Relaxed structures from a DFT study of Mn at the Σ13 (431)[-111] symmetric tilt grain boundary in fcc Cu

They can include metastable forms and reference structures, such as a clean host or a free molecule. Learned potentials proposed many of the starting structures, and made any amorphous part.

A periodic cell (Cu203Mn, net moment 4.2 μB), relaxed in r2SCAN with the first 30 atoms held:
204
Lattice="8.2576 5.2632 0 -2.0644 10.5264 0 0 0 24.3957" pbc="T T T"
Cu -0.011 1.46 0
Cu 4.099 2.841 0
Cu 1.796 4.2 0
Cu 4.048 5.269 0
Cu 2.053 6.723 0
Cu -0.03 8.105 0
Cu 6.164 8.105 0
Cu 3.86 9.463 0
Cu -0.081 10.531 0
Cu 6.112 10.532 0
Cu 4.118 11.986 0
Cu 5.925 14.727 0
Cu 0.014 5.767 1.167
Cu 6.208 5.767 1.167
Cu 2.079 11.029 1.167
Cu 2.089 2.034 1.319
Cu 4.154 7.297 1.319
Cu 6.218 12.56 1.319
Cu -0.046 3.351 1.593
Cu 2.018 8.614 1.593
Cu 4.084 13.877 1.593
Cu -0.046 3.351 22.803
Cu 2.018 8.614 22.803
Cu 4.084 13.877 22.803
Cu 2.089 2.034 23.076
Cu 4.154 7.297 23.076
Cu 6.218 12.56 23.076
Cu 0.014 5.767 23.229
Cu 6.208 5.767 23.229
Cu 2.079 11.029 23.229
Cu 4.13 4.706 2.214
Cu -0.001 9.97 2.213
Cu 6.193 9.97 2.211
Cu 0.048 0.904 2.393
Cu 2.113 6.167 2.388
Cu 4.177 11.434 2.392
Cu 0.008 7.604 2.747
Cu 6.202 7.604 2.751
Cu 2.074 12.868 2.753
Cu 2.028 3.761 3.07
Cu 4.092 9.028 3.066
Cu 6.156 14.288 3.071
Cu 0.012 5.153 3.512
Cu 6.207 5.155 3.516
Cu 2.077 10.421 3.513
Cu 2.079 1.343 3.804
Cu 4.143 6.607 3.802
Cu 6.207 11.87 3.801
Cu -0.005 2.735 4.134
Cu 2.058 8.002 4.126
Cu 4.124 13.265 4.138
Cu 4.112 4.144 4.569
Cu -0.019 9.403 4.562
Cu 6.175 9.405 4.561
Cu 0.006 0.311 4.865
Cu 2.07 5.578 4.853
Cu 4.134 10.844 4.86
Cu 0.003 6.992 5.205
Cu 6.197 6.992 5.212
Cu 2.068 12.261 5.215
Cu 2.05 3.144 5.566
Cu 4.109 8.411 5.557
Cu 6.176 13.668 5.57
Cu -0.013 4.548 5.93
Cu 6.183 4.551 5.942
Cu 2.053 9.82 5.929
Cu 4.123 5.993 6.262
Cu -0.007 11.25 6.26
Cu 6.184 11.251 6.257
Cu 0.002 2.135 6.62
Cu 2.063 7.406 6.604
Cu 4.127 12.663 6.629
Cu 4.107 3.554 6.996
Cu -0.02 8.811 6.981
Cu 6.164 8.806 6.975
Cu 2.04 4.968 7.318
Cu 4.102 10.227 7.326
Cu 6.174 15.486 7.336
Cu -0.004 6.396 7.62
Cu 6.202 6.397 7.635
Cu 2.064 11.667 7.634
Cu 4.117 7.81 8.046
Cu 2.053 2.541 8.057
Cu 6.179 13.064 8.061
Cu -0.05 3.933 8.393
Cu 6.168 3.937 8.407
Cu 2.036 9.218 8.383
Cu 4.114 5.394 8.692
Cu 6.15 10.637 8.675
Cu -0.026 10.651 8.689
Cu 0.026 1.513 9.107
Cu 2.068 6.819 9.07
Cu 4.149 12.03 9.117
Cu -0.031 8.217 9.43
Cu 6.159 8.19 9.441
Cu 4.117 2.923 9.454
Cu 4.064 9.625 9.811
Cu 6.138 14.9 9.819
Mn 1.99 4.418 9.885
Cu 6.199 5.838 10.005
Cu -0.066 5.88 9.975
Cu 2.055 11.088 9.995
Cu 2.1 1.887 10.618
Cu 4.148 7.16 10.581
Cu 6.202 12.442 10.594
Cu -0.062 3.159 10.908
Cu 2.028 8.468 10.878
Cu 4.107 13.739 10.888
Cu -0.006 10.003 11.044
Cu 6.18 10.014 11.03
Cu 4.18 4.747 11.068
Cu 0.131 5.202 12.161
Cu 6.339 5.228 12.215
Cu 2.359 6.288 12.206
Cu 0.033 7.635 12.201
Cu 6.205 7.647 12.226
Cu 4.149 9.034 12.196
Cu 2.166 10.485 12.201
Cu 4.409 11.562 12.213
Cu 2.11 12.91 12.208
Cu 6.232 14.296 12.204
Cu 0.303 1.037 12.257
Cu 2.111 3.739 12.272
Cu 4.144 4.743 13.39
Cu 0.012 9.99 13.375
Cu 6.203 10.001 13.358
Cu -0.017 3.21 13.539
Cu 2.047 8.459 13.52
Cu 4.116 13.731 13.525
Cu 2.116 1.874 13.846
Cu 4.174 7.159 13.815
Cu 6.245 12.416 13.804
Cu 0.018 5.802 14.383
Cu 6.2 5.817 14.419
Cu 2.08 11.07 14.412
Cu 2.032 4.346 14.626
Cu 4.092 9.613 14.584
Cu 6.154 14.879 14.589
Cu 4.127 2.907 14.965
Cu -0.004 8.163 14.957
Cu 6.188 8.179 14.961
Cu 0.038 1.49 15.29
Cu 2.104 6.75 15.285
Cu 4.172 12.016 15.28
Cu 4.122 5.365 15.73
Cu -0.007 10.616 15.723
Cu 6.19 10.627 15.708
Cu -0.011 3.916 16.009
Cu 2.054 9.173 16.002
Cu 4.119 14.441 16.006
Cu 4.135 7.786 16.343
Cu 6.199 13.049 16.338
Cu 2.07 2.516 16.355
Cu 0.019 6.371 16.756
Cu 6.212 6.379 16.772
Cu 2.084 11.636 16.768
Cu 2.06 4.944 17.081
Cu 4.125 10.207 17.062
Cu 6.187 15.469 17.07
Cu 4.125 3.527 17.42
Cu -0.005 8.786 17.415
Cu 6.189 8.795 17.416
Cu 0.014 2.117 17.779
Cu 2.08 7.379 17.772
Cu 4.144 12.643 17.771
Cu 4.138 5.975 18.143
Cu 0.008 11.233 18.14
Cu 6.203 11.237 18.131
Cu 0.003 4.535 18.465
Cu 6.196 4.535 18.465
Cu 2.068 9.796 18.462
Cu 2.06 3.127 18.837
Cu 4.125 8.393 18.831
Cu 6.189 13.654 18.83
Cu 0.017 6.976 19.181
Cu 6.21 6.981 19.189
Cu 2.081 12.241 19.186
Cu 0.017 0.3 19.537
Cu 2.082 5.565 19.54
Cu 4.146 10.827 19.532
Cu 4.121 4.13 19.836
Cu -0.007 9.392 19.833
Cu 6.186 9.396 19.833
Cu 0.004 2.725 20.265
Cu 2.069 7.988 20.262
Cu 4.133 13.251 20.261
Cu 2.087 1.331 20.596
Cu 4.152 6.597 20.597
Cu 6.216 11.859 20.592
Cu 0.02 5.146 20.884
Cu 6.213 5.145 20.884
Cu 2.085 10.408 20.883
Cu 2.033 3.755 21.327
Cu 4.097 9.019 21.325
Cu 6.161 14.28 21.325
Cu 0.013 7.596 21.641
Cu 6.207 7.599 21.644
Cu 2.078 12.86 21.643
Cu 0.052 0.897 22.008
Cu 2.117 6.161 22.008
Cu 4.181 11.424 22.006
Cu 4.131 4.699 22.185
Cu 0.002 9.96 22.184
Cu 6.196 9.963 22.184

A periodic cell (Cu203Mn, net moment 4.2 μB), relaxed in r2SCAN with the first 30 atoms held:
204
Lattice="8.2576 5.2632 0 -2.0644 10.5264 0 0 0 24.3957" pbc="T T T"
Cu -0.011 1.46 0
Cu 4.099 2.841 0
Cu 1.796 4.2 0
Cu 4.048 5.269 0
Cu 2.053 6.723 0
Cu -0.03 8.105 0
Cu 6.164 8.105 0
Cu 3.86 9.463 0
Cu -0.081 10.531 0
Cu 6.112 10.532 0
Cu 4.118 11.986 0
Cu 5.925 14.727 0
Cu 0.014 5.767 1.167
Cu 6.208 5.767 1.167
Cu 2.079 11.029 1.167
Cu 2.089 2.034 1.319
Cu 4.154 7.297 1.319
Cu 6.218 12.56 1.319
Cu -0.046 3.351 1.593
Cu 2.018 8.614 1.593
Cu 4.084 13.877 1.593
Cu -0.046 3.351 22.803
Cu 2.018 8.614 22.803
Cu 4.084 13.877 22.803
Cu 2.089 2.034 23.076
Cu 4.154 7.297 23.076
Cu 6.218 12.56 23.076
Cu 0.014 5.767 23.229
Cu 6.208 5.767 23.229
Cu 2.079 11.029 23.229
Cu 4.126 4.691 2.209
Cu -0.001 9.96 2.21
Cu 6.193 9.957 2.21
Cu 0.051 0.895 2.39
Cu 2.115 6.156 2.389
Cu 4.18 11.42 2.389
Cu 0.013 7.595 2.749
Cu 6.206 7.593 2.753
Cu 2.077 12.856 2.754
Cu 2.03 3.748 3.075
Cu 4.096 9.012 3.072
Cu 6.159 14.276 3.071
Cu 0.016 5.139 3.512
Cu 6.207 5.137 3.511
Cu 2.081 10.403 3.51
Cu 2.085 1.327 3.802
Cu 4.148 6.585 3.799
Cu 6.213 11.853 3.799
Cu 0.001 2.718 4.137
Cu 2.066 7.981 4.13
Cu 4.13 13.243 4.133
Cu 4.116 4.119 4.565
Cu -0.013 9.386 4.558
Cu 6.181 9.384 4.562
Cu 0.009 0.291 4.858
Cu 2.077 5.553 4.861
Cu 4.143 10.819 4.862
Cu 0.012 6.972 5.203
Cu 6.205 6.966 5.208
Cu 2.078 12.234 5.213
Cu 2.057 3.118 5.574
Cu 4.121 8.375 5.559
Cu 6.184 13.646 5.564
Cu -0.001 4.524 5.931
Cu 6.188 4.52 5.931
Cu 2.066 9.79 5.923
Cu 4.133 5.954 6.26
Cu -0.003 11.225 6.254
Cu 6.197 11.228 6.256
Cu 0.011 2.101 6.626
Cu 2.078 7.367 6.616
Cu 4.143 12.629 6.636
Cu 4.117 3.511 6.995
Cu -0.007 8.786 6.969
Cu 6.183 8.773 6.976
Cu 2.054 4.936 7.332
Cu 4.118 10.182 7.327
Cu 6.17 15.46 7.324
Cu 0.025 6.375 7.617
Cu 6.206 6.37 7.628
Cu 2.07 11.625 7.628
Cu 4.13 7.75 8.047
Cu 2.064 2.499 8.066
Cu 6.213 13.037 8.056
Cu -0.013 3.89 8.379
Cu 2.033 9.153 8.37
Cu 4.098 14.437 8.391
Cu 4.103 5.351 8.691
Cu -0.054 10.611 8.672
Cu 6.202 10.597 8.656
Cu 0.02 1.489 9.141
Cu 2.104 6.755 9.139
Mn 4.184 11.99 9.259
Cu -0.007 8.176 9.443
Cu 4.094 2.903 9.476
Cu 6.168 8.168 9.453
Cu 1.993 4.341 9.792
Cu 4.035 9.519 9.785
Cu 6.121 14.855 9.791
Cu -0.014 5.805 9.953
Cu 6.172 5.802 9.979
Cu 1.979 11.018 9.962
Cu 2.083 1.906 10.633
Cu 4.163 7.152 10.671
Cu 6.3 12.476 10.713
Cu -0.051 3.26 10.872
Cu 2.005 8.482 10.905
Cu 4.086 13.841 10.936
Cu 4.062 4.758 11.043
Cu -0.076 10.011 11.039
Cu 6.106 10.06 11.005
Cu 0.23 1.118 12.233
Cu 2.026 3.839 12.197
Cu 0.006 5.311 12.177
Cu 6.197 5.363 12.22
Cu 6.205 7.769 12.201
Cu 4.098 9.118 12.201
Cu 2.096 10.561 12.187
Cu 4.357 11.645 12.225
Cu 2.068 12.984 12.222
Cu 6.157 14.413 12.228
Cu 2.281 6.348 12.291
Cu 0.02 7.74 12.283
Cu 4.077 4.791 13.379
Cu -0.041 10.075 13.377
Cu 6.142 10.073 13.357
Cu -0.047 3.288 13.525
Cu 2.036 8.552 13.543
Cu 4.081 13.825 13.539
Cu 2.095 1.955 13.799
Cu 4.177 7.21 13.78
Cu 6.221 12.485 13.791
Cu 6.18 5.844 14.443
Cu -0.011 5.856 14.4
Cu 2.055 11.115 14.409
Cu 1.997 4.389 14.6
Cu 4.071 9.654 14.604
Cu 6.134 14.919 14.619
Cu 6.172 8.222 14.949
Cu 4.104 2.952 14.963
Cu -0.021 8.223 14.96
Cu 0.026 1.541 15.269
Cu 2.094 6.795 15.261
Cu 4.155 12.062 15.265
Cu 4.1 5.401 15.725
Cu -0.023 10.671 15.723
Cu 6.171 10.668 15.711
Cu 6.164 3.946 16.022
Cu -0.03 3.956 16.008
Cu 2.038 9.216 16.013
Cu 2.054 2.559 16.345
Cu 4.121 7.818 16.336
Cu 6.184 13.081 16.343
Cu 0.008 6.413 16.76
Cu 6.199 6.417 16.776
Cu 2.072 11.676 16.766
Cu 2.044 4.98 17.068
Cu 4.112 10.243 17.066
Cu 6.174 15.509 17.073
Cu 4.108 3.56 17.42
Cu -0.019 8.825 17.416
Cu 6.174 8.827 17.412
Cu 0.004 2.15 17.773
Cu 2.069 7.409 17.767
Cu 4.132 12.671 17.774
Cu 4.126 6.003 18.141
Cu -0.001 11.268 18.14
Cu 6.192 11.265 18.134
Cu -0.008 4.564 18.463
Cu 6.185 4.563 18.469
Cu 2.057 9.826 18.464
Cu 2.05 3.156 18.834
Cu 4.115 8.418 18.829
Cu 6.178 13.681 18.832
Cu 0.009 7.004 19.182
Cu 6.202 7.005 19.189
Cu 2.073 12.266 19.187
Cu 0.01 0.324 19.536
Cu 2.074 5.587 19.534
Cu 4.139 10.848 19.534
Cu 4.113 4.151 19.836
Cu -0.016 9.415 19.833
Cu 6.178 9.415 19.832
Cu -0.002 2.746 20.263
Cu 2.063 8.008 20.26
Cu 4.126 13.27 20.263
Cu 2.082 1.351 20.595
Cu 4.146 6.614 20.595
Cu 6.211 11.877 20.591
Cu 0.017 5.163 20.881
Cu 6.21 5.162 20.883
Cu 2.081 10.424 20.882
Cu 2.029 3.769 21.331
Cu 4.094 9.031 21.33
Cu 6.158 14.294 21.33
Cu 0.01 7.608 21.644
Cu 6.203 7.609 21.646
Cu 2.074 12.871 21.647
Cu 0.05 0.909 22.005
Cu 2.114 6.173 22.004
Cu 4.179 11.435 22.005
Cu 4.132 4.711 22.183
Cu 0.003 9.973 22.182
Cu 6.197 9.975 22.181

A periodic cell (Cu203Mn, net moment 4.2 μB), relaxed in r2SCAN with the first 30 atoms held:
204
Lattice="8.2576 5.2632 0 -2.0644 10.5264 0 0 0 24.3957" pbc="T T T"
Cu -0.011 1.46 0
Cu 4.099 2.841 0
Cu 1.796 4.2 0
Cu 4.048 5.269 0
Cu 2.053 6.723 0
Cu -0.03 8.105 0
Cu 6.164 8.105 0
Cu 3.86 9.463 0
Cu -0.081 10.531 0
Cu 6.112 10.532 0
Cu 4.118 11.986 0
Cu 5.925 14.727 0
Cu 0.014 5.767 1.167
Cu 6.208 5.767 1.167
Cu 2.079 11.029 1.167
Cu 2.089 2.034 1.319
Cu 4.154 7.297 1.319
Cu 6.218 12.56 1.319
Cu -0.046 3.351 1.593
Cu 2.018 8.614 1.593
Cu 4.084 13.877 1.593
Cu -0.046 3.351 22.803
Cu 2.018 8.614 22.803
Cu 4.084 13.877 22.803
Cu 2.089 2.034 23.076
Cu 4.154 7.297 23.076
Cu 6.218 12.56 23.076
Cu 0.014 5.767 23.229
Cu 6.208 5.767 23.229
Cu 2.079 11.029 23.229
Cu 4.133 4.708 2.212
Cu 0.003 9.967 2.211
Cu 6.195 9.968 2.213
Cu 0.051 0.902 2.39
Cu 2.116 6.169 2.392
Cu 4.18 11.429 2.392
Cu 2.079 12.868 2.749
Cu 0.014 7.601 2.751
Cu 6.207 7.603 2.752
Cu 2.033 3.762 3.065
Cu 4.096 9.023 3.073
Cu 6.161 14.286 3.066
Cu 0.019 5.147 3.511
Cu 6.212 5.152 3.511
Cu 2.084 10.416 3.516
Cu 2.087 1.344 3.788
Cu 4.151 6.606 3.803
Cu 6.215 11.865 3.802
Cu 0.005 2.732 4.136
Cu 2.068 7.998 4.139
Cu 4.133 13.26 4.132
Cu 4.117 4.14 4.558
Cu -0.007 9.4 4.558
Cu 6.185 9.4 4.566
Cu 0.014 0.307 4.855
Cu 2.081 5.573 4.86
Cu 4.146 10.835 4.865
Cu 0.016 6.978 5.204
Cu 6.209 6.988 5.212
Cu 2.084 12.256 5.208
Cu 2.06 3.144 5.56
Cu 4.124 8.403 5.571
Cu 6.191 13.665 5.559
Cu 0.003 4.542 5.935
Cu 6.184 4.544 5.925
Cu 2.065 9.814 5.942
Cu 0.008 11.254 6.231
Cu 4.134 5.983 6.258
Cu 6.205 11.248 6.263
Cu 0.015 2.123 6.627
Cu 2.081 7.391 6.625
Cu 4.157 12.662 6.62
Cu 4.123 3.544 6.979
Cu -0.003 8.783 6.967
Cu 6.189 8.802 6.987
Cu 2.056 4.971 7.327
Cu 4.131 10.221 7.332
Cu 6.164 15.477 7.316
Cu 0.019 6.387 7.637
Cu 6.205 6.387 7.63
Cu 2.107 11.667 7.633
Cu 2.063 2.566 8.046
Cu 4.141 7.787 8.057
Cu 6.205 13.069 8.062
Cu -0.019 3.931 8.393
Cu 2.076 9.176 8.397
Cu 4.106 14.452 8.394
Cu 4.109 5.372 8.682
Mn -0.003 10.645 8.693
Cu 6.186 10.644 8.686
Cu 0.007 1.525 9.127
Cu 2.101 6.765 9.133
Cu 4.18 12.039 9.119
Cu 4.109 2.924 9.443
Cu 6.174 8.197 9.448
Cu -0.007 8.169 9.461
Cu 2.013 4.36 9.81
Cu 4.092 9.627 9.803
Cu 6.126 14.89 9.824
Cu 0.002 5.809 9.997
Cu 6.181 5.825 9.987
Cu 2.109 11.1 10.024
Cu 2.106 1.916 10.633
Cu 4.172 7.18 10.6
Cu 6.238 12.44 10.61
Cu -0.03 3.234 10.887
Cu 2.039 8.508 10.878
Cu 4.088 13.75 10.882
Cu 4.108 4.76 11.034
Cu 6.176 10.027 11.039
Cu -0.018 10.007 11.077
Cu 0.257 1.057 12.199
Cu 2.065 3.818 12.211
Cu 0.068 5.26 12.214
Cu 6.264 5.252 12.202
Cu 2.323 6.332 12.16
Cu 0.021 7.682 12.206
Cu 6.212 7.681 12.194
Cu 4.128 9.067 12.2
Cu 2.128 10.52 12.234
Cu 4.385 11.585 12.174
Cu 2.081 12.948 12.204
Cu 6.192 14.323 12.212
Cu 4.101 4.756 13.369
Cu -0.03 10.019 13.402
Cu 6.164 10.015 13.372
Cu -0.036 3.224 13.521
Cu 2.025 8.48 13.524
Cu 4.091 13.747 13.52
Cu 2.099 1.91 13.791
Cu 4.16 7.169 13.786
Cu 6.225 12.427 13.794
Cu -0.016 5.814 14.426
Cu 6.179 5.818 14.414
Cu 2.046 11.085 14.438
Cu 2.002 4.355 14.601
Cu 4.061 9.619 14.593
Cu 6.126 14.877 14.602
Cu 4.106 2.923 14.958
Cu -0.025 8.178 14.964
Cu 6.169 8.182 14.954
Cu 0.024 1.497 15.271
Cu 2.087 6.761 15.278
Cu 4.152 12.027 15.277
Cu 4.101 5.372 15.716
Cu -0.031 10.636 15.734
Cu 6.162 10.631 15.719
Cu -0.032 3.916 16.009
Cu 2.033 9.181 16.011
Cu 4.097 14.447 16.008
Cu 2.054 2.527 16.341
Cu 4.118 7.791 16.336
Cu 6.181 13.05 16.343
Cu 0.002 6.382 16.772
Cu 6.196 6.384 16.765
Cu 2.068 11.651 16.778
Cu 2.042 4.95 17.069
Cu 4.105 10.214 17.067
Cu 6.169 15.476 17.07
Cu 4.108 3.537 17.417
Cu -0.022 8.796 17.42
Cu 6.172 8.797 17.415
Cu 0.002 2.12 17.771
Cu 2.066 7.385 17.773
Cu 4.131 12.65 17.774
Cu 4.124 5.98 18.136
Cu -0.005 11.243 18.145
Cu 6.188 11.24 18.138
Cu -0.01 4.538 18.465
Cu 6.183 4.541 18.465
Cu 2.054 9.803 18.466
Cu 2.048 3.133 18.832
Cu 4.112 8.397 18.828
Cu 6.177 13.659 18.832
Cu 0.006 6.982 19.188
Cu 6.2 6.984 19.185
Cu 2.071 12.249 19.19
Cu 0.007 0.304 19.536
Cu 2.072 5.568 19.535
Cu 4.136 10.831 19.535
Cu 4.112 4.136 19.834
Cu -0.018 9.397 19.836
Cu 6.175 9.397 19.834
Cu -0.003 2.728 20.262
Cu 2.062 7.992 20.262
Cu 4.126 13.256 20.263
Cu 2.08 1.336 20.597
Cu 4.145 6.599 20.593
Cu 6.209 11.861 20.595
Cu 0.013 5.147 20.884
Cu 6.207 5.149 20.884
Cu 2.078 10.411 20.884
Cu 2.028 3.758 21.327
Cu 4.092 9.02 21.325
Cu 6.156 14.283 21.327
Cu 0.01 7.599 21.644
Cu 6.203 7.599 21.643
Cu 2.074 12.863 21.645
Cu 0.049 0.899 22.007
Cu 2.114 6.163 22.006
Cu 4.178 11.426 22.006
Cu 4.128 4.701 22.185
Cu -0.001 9.963 22.185
Cu 6.192 9.963 22.185

A slab (Cu203Mn, net moment 4.2 μB), relaxed in r2SCAN with the first 30 atoms held:
204
Lattice="8.2576 5.2632 0 -2.0644 10.5264 0 0 0 36.46" pbc="T T F"
Cu -0.029 3.389 15.951
Cu 2.035 8.652 15.951
Cu 4.101 13.914 15.951
Cu 2.105 2.071 16.213
Cu 4.17 7.334 16.213
Cu 6.234 12.597 16.213
Cu 0.033 5.803 16.358
Cu 6.226 5.803 16.358
Cu 2.098 11.066 16.358
Cu -0.005 1.479 17.526
Cu 4.051 5.285 17.508
Cu 2.059 6.742 17.526
Cu -0.078 10.548 17.508
Cu 6.115 10.548 17.508
Cu 4.125 12.004 17.526
Cu 4.105 2.859 17.551
Cu 1.799 4.215 17.596
Cu -0.025 8.122 17.551
Cu 6.169 8.122 17.551
Cu 3.864 9.479 17.596
Cu 5.928 14.742 17.596
Cu 0.005 5.762 18.693
Cu 6.199 5.762 18.693
Cu 2.071 11.025 18.693
Cu 2.086 2.026 18.859
Cu 4.151 7.29 18.859
Cu 6.215 12.553 18.859
Cu -0.052 3.346 19.14
Cu 2.012 8.609 19.14
Cu 4.077 13.871 19.14
Cu 4.174 4.809 6.5
Cu 0.045 10.072 6.499
Cu 6.238 10.072 6.499
Cu 0.019 3.399 6.796
Cu 2.083 8.662 6.796
Cu 4.148 13.925 6.796
Cu 2.073 1.972 7.095
Cu 4.138 7.236 7.095
Cu 6.202 12.499 7.095
Cu 0.019 5.819 7.393
Cu 6.213 5.819 7.393
Cu 2.084 11.082 7.393
Cu 2.074 4.391 7.723
Cu 4.138 9.654 7.723
Cu 6.203 14.918 7.723
Cu 4.13 2.946 8.06
Cu 0 8.209 8.06
Cu 6.194 8.209 8.06
Cu 0.003 1.535 8.404
Cu 2.067 6.799 8.404
Cu 4.131 12.062 8.404
Cu 4.128 5.414 8.816
Cu -0.001 10.677 8.816
Cu 6.193 10.677 8.816
Cu 0.015 3.986 9.157
Cu 6.209 3.986 9.157
Cu 2.08 9.249 9.157
Cu 2.076 2.581 9.514
Cu 4.14 7.845 9.514
Cu 6.205 13.108 9.514
Cu 0.026 6.424 9.843
Cu 6.219 6.424 9.843
Cu 2.09 11.687 9.843
Cu 2.084 5.008 10.207
Cu 4.148 10.271 10.207
Cu 6.213 15.534 10.207
Cu 4.143 3.581 10.53
Cu 0.014 8.844 10.53
Cu 6.207 8.844 10.53
Cu 0.021 2.169 10.908
Cu 2.086 7.432 10.908
Cu 4.15 12.695 10.907
Cu 4.157 6.023 11.25
Cu 0.028 11.286 11.25
Cu 6.221 11.286 11.25
Cu 0.024 4.594 11.588
Cu 6.217 4.594 11.588
Cu 2.088 9.856 11.588
Cu 2.076 3.184 11.972
Cu 4.14 8.447 11.972
Cu 6.204 13.71 11.971
Cu 0.032 7.027 12.297
Cu 6.226 7.027 12.297
Cu 2.097 12.29 12.297
Cu 0.041 0.353 12.669
Cu 2.105 5.616 12.669
Cu 4.169 10.879 12.669
Cu 4.142 4.178 12.952
Cu 0.013 9.441 12.952
Cu 6.206 9.441 12.952
Cu 0.019 2.778 13.397
Cu 2.084 8.041 13.398
Cu 4.148 13.304 13.397
Cu 2.108 1.383 13.715
Cu 4.173 6.646 13.715
Cu 6.237 11.909 13.715
Cu 0.047 5.195 14.009
Cu 6.24 5.195 14.009
Cu 2.111 10.458 14.009
Cu 2.052 3.799 14.466
Cu 4.117 9.063 14.467
Cu 6.181 14.326 14.466
Cu 0.031 7.64 14.771
Cu 6.224 7.641 14.771
Cu 2.095 12.904 14.771
Cu 0.075 0.946 15.132
Cu 2.14 6.209 15.132
Cu 4.204 11.472 15.131
Cu 4.162 4.747 15.293
Cu 0.033 10.01 15.293
Cu 6.226 10.011 15.293
Cu 4.115 4.694 19.724
Cu -0.015 9.958 19.724
Cu 6.18 9.958 19.725
Cu 0.04 0.894 19.914
Cu 2.104 6.155 19.914
Cu 4.169 11.419 19.914
Cu 0.002 7.591 20.291
Cu 6.196 7.592 20.292
Cu 2.067 12.855 20.287
Cu 2.021 3.75 20.601
Cu 4.086 9.015 20.602
Cu 6.15 14.279 20.601
Cu 0.003 5.144 21.047
Cu 6.197 5.145 21.044
Cu 2.068 10.407 21.044
Cu 2.072 1.325 21.34
Cu 4.136 6.588 21.339
Cu 6.202 11.853 21.339
Cu -0.01 2.723 21.67
Cu 2.055 7.984 21.667
Cu 4.119 13.249 21.666
Cu 4.108 4.127 22.086
Cu -0.018 9.39 22.087
Cu 6.174 9.392 22.091
Cu 0.004 0.3 22.384
Cu 2.068 5.558 22.384
Cu 4.133 10.826 22.386
Cu 2.062 12.24 22.747
Cu -0.002 6.974 22.759
Cu 6.192 6.976 22.758
Cu 2.047 3.128 23.095
Cu 4.111 8.393 23.091
Cu 6.177 13.658 23.088
Cu -0.01 4.54 23.469
Cu 6.181 4.541 23.461
Cu 2.056 9.803 23.462
Cu 4.122 5.965 23.799
Cu -0.009 11.228 23.802
Cu 6.187 11.231 23.803
Cu -0.008 2.118 24.148
Cu 2.056 7.373 24.138
Cu 4.122 12.649 24.14
Cu 4.113 3.534 24.512
Cu -0.011 8.796 24.513
Cu 6.177 8.795 24.517
Cu 6.173 15.478 24.845
Cu 2.052 4.949 24.852
Cu 4.115 10.22 24.852
Cu -0.008 6.37 25.212
Cu 6.181 6.367 25.207
Cu 2.054 11.637 25.193
Cu 2.048 2.514 25.569
Cu 4.113 7.78 25.554
Cu 6.188 13.053 25.553
Cu -0.018 3.934 25.919
Cu 6.173 3.939 25.913
Cu 2.048 9.182 25.907
Cu 4.104 5.37 26.255
Cu -0.036 10.617 26.257
Cu 6.182 10.624 26.256
Cu -0.017 1.509 26.611
Cu 2.049 6.776 26.613
Cu 4.138 12.053 26.602
Cu 4.099 2.957 26.956
Cu -0.022 8.2 26.963
Cu 6.176 8.185 26.951
Cu 2.032 4.344 27.297
Cu 4.131 9.591 27.287
Cu 6.16 14.863 27.3
Cu -0.041 5.766 27.648
Cu 6.144 5.762 27.644
Mn 2.046 11.03 27.686
Cu 2.005 1.899 28.081
Cu 4.083 7.151 28.064
Cu 6.157 12.416 28.056
Cu -0.055 3.302 28.401
Cu 2.013 8.543 28.424
Cu 4.073 13.824 28.395
Cu 4.081 4.753 28.741
Cu 6.16 10.011 28.737
Cu -0.059 10 28.772
Cu -0.043 0.903 29.067
Cu 2.03 6.161 29.072
Cu 4.128 11.457 29.123
Cu -0.05 7.58 29.38
Cu 6.149 7.59 29.367
Cu 2.029 12.88 29.427
Cu 2.022 3.759 29.672
Cu 4.095 9.033 29.651
Cu 6.135 14.265 29.673
Cu -0.011 5.159 29.969
Cu 6.174 5.159 29.963
Cu 2.056 10.424 30.03
